Relaxed surfaces of Zn2V2O7 (C2/m)

Miller indices refer to the conventional cell with roughly a = 6.5 Å, b = 8.4 Å, c = 5.0 Å, beta = 105.0°. A slab's termination, or an adsorbate's site, needn't be the most stable one. Unless it was free, the lattice is the bulk crystal's, which may come from another functional.

A (021) slab (28 O, 8 V and 8 Zn atoms), relaxed in PBEsol with the first 20 atoms held:
44
Lattice="6.4558 0 0 1.9805 6.4205 0 0 0 28.1028" pbc="T T F"
O 3.361 1.003 11.749
Zn 5.208 5.386 12.046
V 1.051 1.443 12.135
O 4.032 3.808 12.322
O 5.832 1.813 12.46
O 3.157 6.238 12.597
V 4.158 2.182 12.784
Zn 1.981 4.66 12.873
O 1.847 2.622 13.17
O 6.385 5.316 13.647
O 4.032 1.934 14.456
O 2.114 4.629 14.932
Zn 1.981 2.591 15.229
V 6.259 5.069 15.319
O 0.804 1.013 15.506
O 4.585 5.438 15.643
O 6.385 3.443 15.781
V 2.91 5.807 15.967
Zn 5.208 1.865 16.057
O 7.055 6.247 16.354
O 4.191 4.685 7.405
O 6.3 3.662 8.845
V 4.337 4.176 8.89
O 7.477 6.331 8.994
O 4.205 2.33 9.096
Zn 6.043 1.726 9.239
O 2.536 4.146 9.434
V 7.449 4.769 9.627
Zn 3.051 1.019 9.74
O 4.798 5.534 9.943
O 1.169 1.609 10.412
O 7.179 4.795 11.33
O 3.237 2.455 16.773
O 2.792 5.642 17.691
O 5.619 1.716 18.16
Zn 7.365 6.232 18.363
V 2.967 2.481 18.476
O 1.425 3.105 18.669
Zn 4.374 5.524 18.864
O 6.212 4.921 19.007
O 2.94 0.919 19.108
V 6.08 3.074 19.213
O 4.117 3.589 19.258
O 6.225 2.566 20.698

A (110) slab (21 O, 6 V and 6 Zn atoms), relaxed in PBEsol:
33
Lattice="4.9832 0 0 0.808 5.2643 0 0 0 28.9032" pbc="T T F"
O 2.206 1.721 7.286
O 4.879 4.677 7.416
Zn 0.822 3.009 7.921
V 3.32 0.765 8.146
O 4.488 1.8 8.892
O 2.382 0.086 9.458
O 1.458 3.311 9.766
V 2.389 4.403 10.677
Zn 5.012 2.149 10.904
O 0.67 0.35 11.455
O 3.765 3.665 11.489
O 1.289 3.166 12.318
O 3.449 1.207 12.446
Zn 4.978 4.663 12.88
V 2.58 2.421 13.236
O 3.545 3.489 14.137
O 1.684 1.554 14.452
O 5.613 4.883 14.766
V 0.788 0.687 15.667
Zn 4.181 3.709 16.023
O 4.901 1.9 16.457
O 2.886 5.206 16.585
O 2.697 2.757 17.448
O 5.394 4.707 17.414
Zn 3.339 0.959 17.999
V 1.786 3.969 18.226
O 2.717 5.061 19.137
O 0.985 3.021 19.446
O 3.863 1.308 20.011
V 5.031 2.343 20.757
Zn 2.545 0.099 20.983
O 4.279 3.694 21.487
O 1.161 1.387 21.617

A (31-2) slab (42 O, 12 V and 12 Zn atoms), relaxed in PBEsol with the first 24 atoms held:
66
Lattice="6.719 0 0 0.3424 11.0486 0 0 0 24.9354" pbc="T T F"
O 1.476 9.399 10.546
O 6.779 3.138 10.835
Zn 6.499 5.097 11.019
O 1.766 5.591 11.279
O 4.988 1.015 11.431
V 3.127 4.489 11.442
O 4.987 8.627 11.579
V 6.505 1.716 11.716
O 4.644 5.189 11.727
O 1.147 0.613 11.879
Zn 3.134 1.108 12.139
O 2.854 3.067 12.323
O 1.779 7.855 12.612
Zn 1.499 9.813 12.797
O 3.486 10.308 13.056
O 6.708 5.732 13.208
V 4.847 9.206 13.219
O 6.364 2.295 13.356
V 1.506 6.433 13.494
O 6.364 9.906 13.505
O 2.867 5.33 13.657
Zn 4.853 5.825 13.916
O 4.573 7.784 14.101
O 3.156 1.523 14.39
O 3.57 4.525 7.205
O 5.316 6.854 7.45
O 1.497 6.667 7.616
Zn 3.411 6.372 7.718
O 1.866 2.5 7.918
O 2.017 10.174 8.036
O 4.755 2.142 8.166
V 3.36 3.193 8.187
V 6.697 6.219 8.193
O 6.561 4.588 8.532
Zn 6.739 2.611 8.614
O 5.253 9.477 9.053
Zn 4.764 0.457 9.34
O 6.718 0.835 9.475
V 1.799 10.768 9.496
O 3.577 7.31 9.562
O 3.297 3.9 9.844
O 6.524 6.96 9.908
V 5.063 8.12 9.93
O 2.952 0.495 9.978
Zn 1.866 7.549 10.571
Zn 2.766 3.373 14.364
V 6.288 2.802 15.005
O 4.828 3.962 15.027
O 1.68 10.426 14.958
O 1.335 7.021 15.091
V 2.834 0.154 15.44
O 1.056 3.611 15.373
O 4.634 10.086 15.461
Zn 6.588 10.464 15.595
O 6.098 1.445 15.883
Zn 4.613 8.31 16.322
O 4.791 6.333 16.403
V 4.655 4.702 16.742
V 1.273 7.728 16.748
O 6.597 8.779 16.77
O 2.616 0.748 16.899
O 2.766 8.422 17.018
Zn 1.222 4.549 17.217
O 3.136 4.255 17.319
O 6.036 4.068 17.485
O 1.063 6.396 17.73

A (111) slab (28 O, 8 V and 8 Zn atoms), relaxed in PBEsol with the first 22 atoms held:
44
Lattice="5.3259 0 0 0.6572 7.7987 0 0 0 28.2141" pbc="T T F"
O 2.533 5.039 11.404
O 1.842 0.562 11.765
Zn 3.861 6.528 11.931
V 3.933 3.233 12.081
O 4.986 4.555 12.207
O 4.948 1.882 12.519
O 5.567 7.008 12.83
V 0.637 0.532 12.956
Zn 1.367 5.035 13.107
O 2.728 3.202 13.272
O 2.695 6.524 13.633
O 1.119 1.004 14.581
O 1.086 4.326 14.942
Zn 2.447 2.494 15.108
V 3.177 6.997 15.258
O 3.573 0.52 15.384
O 4.192 5.646 15.695
O 4.153 2.974 16.007
V 5.207 4.296 16.133
Zn 5.279 1 16.283
O 1.972 6.967 16.449
O 1.281 2.49 16.81
O 4.917 7.673 7.48
O 3.886 4.712 8.842
V 5.57 7.581 8.922
O 1.562 6.384 9.053
O 0.473 1.309 9.167
Zn 4.931 3.1 9.174
O 1.387 3.721 9.197
V 2.407 4.955 9.613
Zn 2.241 1.174 9.983
O 4.252 7.461 10.082
O 3.499 2.638 10.476
O 5.64 4.89 17.738
O 4.888 0.067 18.132
Zn 1.573 6.354 18.231
V 1.407 2.574 18.602
O 2.427 3.807 19.017
Zn 4.209 4.428 19.04
O 3.341 6.22 19.047
O 2.251 1.145 19.161
V 4.227 7.747 19.292
O 5.254 2.817 19.372
O 4.88 7.654 20.734

A (132) slab (49 O, 14 V and 14 Zn atoms), relaxed in PBEsol with the first 33 atoms held:
77
Lattice="7.8263 0 0 3.2443 10.0596 0 0 0 27.5397" pbc="T T F"
O 4.51 0.281 11.857
O 4.787 2.893 11.88
O 6.664 6.996 11.867
V 3.104 1.211 12.034
Zn 6.382 1.59 12.002
O 1.844 0.006 12.094
Zn 8.376 8.481 12.186
V 3.828 8.86 12.154
O 8.094 3.075 12.321
O 9.972 7.178 12.308
O 10.248 9.791 12.33
O 2.973 1.972 13.543
O 4.063 5.316 13.533
O 4.339 7.929 13.556
V 2.657 6.247 13.71
Zn 5.935 6.625 13.677
V 7.962 3.836 13.83
O 9.223 5.041 13.77
Zn 4.685 3.457 13.862
O 6.28 2.154 13.984
O 6.557 4.767 14.006
O 7.646 8.11 13.997
O 0.371 0.292 15.209
O 8.474 2.905 15.232
O 2.526 7.008 15.218
O 5.531 0.017 15.446
V 6.792 1.223 15.386
Zn 2.243 1.601 15.353
Zn 4.237 8.493 15.538
V 7.515 8.872 15.506
O 3.955 3.086 15.673
O 5.833 7.19 15.66
O 6.109 9.802 15.682
O 8.555 7.786 7.465
O 7.693 2.521 7.596
O 6.401 0.093 8.202
O 1.355 0.505 8.611
V 7.596 1.309 8.624
V 8.508 8.864 8.627
Zn 3.074 1.412 8.826
O 6.966 9.684 8.78
O 4.312 2.854 8.974
O 6.191 7.148 9.095
Zn 5.225 8.815 9.228
O 8.107 5.275 10.097
O 7.298 2.006 10.201
O 8.837 8.057 10.166
V 4.182 3.713 10.414
O 5.402 4.948 10.367
V 6.641 6.165 10.359
Zn 8.704 3.447 10.527
O 2.765 4.694 10.501
Zn 9.784 6.417 10.467
O 3.976 8.166 10.607
O 2.537 2.179 10.671
O 6.643 1.916 16.933
O 8.083 7.904 16.869
O 7.854 5.389 17.038
Zn 9.742 6.636 17.013
Zn 8.662 3.666 17.073
V 6.437 6.369 17.125
V 3.978 3.918 17.181
O 5.217 5.135 17.173
O 3.322 8.077 17.339
O 1.782 2.026 17.373
O 2.512 4.808 17.443
Zn 5.394 1.268 18.312
O 4.428 2.934 18.445
O 6.307 7.229 18.566
Zn 7.546 8.671 18.714
O 3.653 0.399 18.76
V 2.111 1.218 18.913
V 3.023 8.774 18.916
O 9.264 9.578 18.929
O 4.218 9.99 19.338
O 2.927 7.561 19.944
O 2.064 2.296 20.075

A (13-1) slab (35 O, 10 V and 10 Zn atoms), relaxed in PBEsol:
55
Lattice="7.0996 0 0 -0.0046 7.8263 0 0 0 28.8895" pbc="T T F"
O 2.084 0.855 7.45
V 2.263 0.607 9.004
O 3.92 0.511 9.358
O 4.065 4.402 9.402
O 1.382 6.936 9.485
Zn 2.515 5.42 9.575
O 1.366 1.844 9.996
O 0.856 4.455 9.972
O 5.781 2.641 10.533
V 0.402 3.029 10.733
Zn 0.109 6.422 10.874
Zn 4.779 0.943 10.998
V 4.651 4.144 10.977
O 3.538 5.826 11.388
O 6.016 5.028 11.655
O 6.348 0.178 11.905
O 3.674 3.271 11.989
O 3.248 0.577 12.182
O 0.816 3.068 12.395
O 1.128 6.292 12.578
V 2.827 6.754 12.623
Zn 2.439 2.163 13.088
Zn 7.081 4.762 13.42
V 6.834 0.143 13.613
O 1.327 0.634 14.057
O 3.475 6.335 14.077
O 5.913 1.396 14.445
O 6.333 6.582 14.406
O 5.489 4.036 14.484
O 3.4 2.158 14.833
O 1.247 4.283 14.812
V 4.993 2.648 15.276
Zn 4.741 5.855 15.47
Zn 2.288 0.628 15.801
V 1.895 3.864 16.267
O 3.594 4.325 16.312
O 3.906 7.55 16.495
O 1.479 2.215 16.707
O 1.048 7.347 16.9
O 5.478 2.614 16.984
O 5.806 5.59 17.235
O 1.184 4.792 17.501
Zn 7.048 1.849 17.891
V 0.072 6.473 17.912
Zn 4.614 4.196 18.016
V 4.321 7.589 18.157
O 6.046 0.15 18.357
O 3.36 0.948 18.894
O 3.866 6.162 18.918
Zn 2.208 5.198 19.315
O 3.341 3.681 19.404
O 0.807 2.28 19.531
O 0.657 6.216 19.488
V 2.464 2.185 19.886
O 2.643 1.936 21.44

A (010) slab (42 O, 12 V and 12 Zn atoms), relaxed in PBEsol:
66
Lattice="7.0996 0 0 -2.3727 8.7742 0 0 0 26.1681" pbc="T T F"
O 6.566 1.926 7.338
O 2.887 2.458 7.338
O 1.906 6.15 7.349
O 5.174 7.009 7.349
Zn 6.979 0.067 7.579
Zn 2.474 4.318 7.579
O -0.824 4.568 8.175
O 0.805 8.591 8.175
V 5.21 5.882 8.614
V 1.87 7.277 8.614
V 2.596 1.442 8.682
V -0.243 2.943 8.682
O 3.722 5.086 8.928
O 3.358 8.073 8.928
O 0.947 0.905 9.096
O 1.406 3.48 9.096
O 3.41 1.844 10.059
O 6.043 2.541 10.059
O 1.441 6.506 10.088
O -1.46 6.653 10.088
Zn 2.324 4.646 10.433
Zn 4.756 8.513 10.433
Zn 4.726 2.192 11.472
Zn -0.01 6.579 11.496
O 5.641 0.119 11.654
O 3.811 4.266 11.654
O 0.769 4.533 11.685
O -0.789 8.626 11.685
V 2.083 0.686 13.063
O 3.749 1.275 13.063
O 1.177 2.192 13.063
O 5.704 3.11 13.063
V 0.27 3.698 13.063
V 4.386 5.039 13.063
O -1.094 5.718 13.063
O 3.54 6.579 13.063
O 1.074 7.441 13.063
V 2.694 8.12 13.063
O 0.769 4.533 14.44
O -0.789 8.626 14.44
O 5.641 0.119 14.472
O 3.811 4.266 14.472
Zn -0.01 6.579 14.63
Zn 4.726 2.192 14.653
Zn 2.324 4.646 15.692
Zn 4.756 8.513 15.692
O 1.441 6.506 16.037
O -1.46 6.653 16.037
O 3.41 1.844 16.067
O 6.043 2.541 16.067
O 0.947 0.905 17.029
O 1.406 3.48 17.029
O 3.722 5.086 17.197
O 3.358 8.073 17.197
V 2.596 1.442 17.443
V -0.243 2.943 17.443
V 5.21 5.882 17.511
V 1.87 7.277 17.511
O -0.824 4.568 17.95
O 0.805 8.591 17.95
Zn 6.979 0.067 18.546
Zn 2.474 4.318 18.546
O 6.566 1.926 18.787
O 2.887 2.458 18.787
O 1.906 6.15 18.776
O 5.174 7.009 18.776

A (221) slab (35 O, 10 V and 10 Zn atoms), relaxed in PBEsol with the first 25 atoms held:
55
Lattice="5.3259 0 0 -0.0988 11.9913 0 0 0 27.2657" pbc="T T F"
O 2.695 7.007 11.412
O 4.948 2.236 11.567
O 1.777 9.456 11.722
Zn 3.105 11.031 11.835
O 2.728 3.708 11.944
V 0.637 1.049 12.347
O 4.23 9.201 12.625
O 4.811 11.732 12.575
V 3.177 7.893 12.853
O 1.086 5.234 13.256
Zn 0.611 9.903 13.364
O 1.939 11.478 13.478
O 4.192 6.707 13.633
O 1.119 1.936 13.788
Zn 2.447 3.511 13.901
O 1.972 8.18 14.01
V 5.207 5.521 14.413
O 4.153 4.212 14.641
O 3.573 1.681 14.691
V 2.52 0.373 14.919
O 0.33 9.706 15.322
Zn 5.279 2.383 15.43
O 1.281 3.958 15.544
O 3.436 11.178 15.699
O 0.363 6.407 15.854
O 4.277 10.988 7.281
O 0.843 0.484 8.557
V 4.962 11.195 8.697
O 2.892 8.197 9.217
O 0.632 9.718 9.198
Zn 2.463 0.874 9.398
O 3.212 2.685 9.462
Zn 3.995 6.774 9.926
O 3.665 11.487 9.891
V 1.538 8.639 10.133
O 0.447 7.293 10.349
O 4.738 4.938 10.413
V 3.909 3.4 10.791
O 1.91 0.741 11.302
Zn 1.042 5.686 11.388
Zn 2.016 7.728 15.878
O 1.246 0.682 15.964
V 4.475 10.014 16.475
O 2.611 6.121 16.917
O 3.645 8.476 16.853
V 1.52 4.775 17.133
Zn 4.389 6.64 17.339
O 4.719 1.927 17.375
O 5.172 10.729 17.804
Zn 0.694 0.548 17.868
O 0.166 5.217 18.049
O 2.426 3.696 18.067
V 3.422 2.219 18.568
O 2.314 0.939 18.709
O 4.107 2.426 19.985
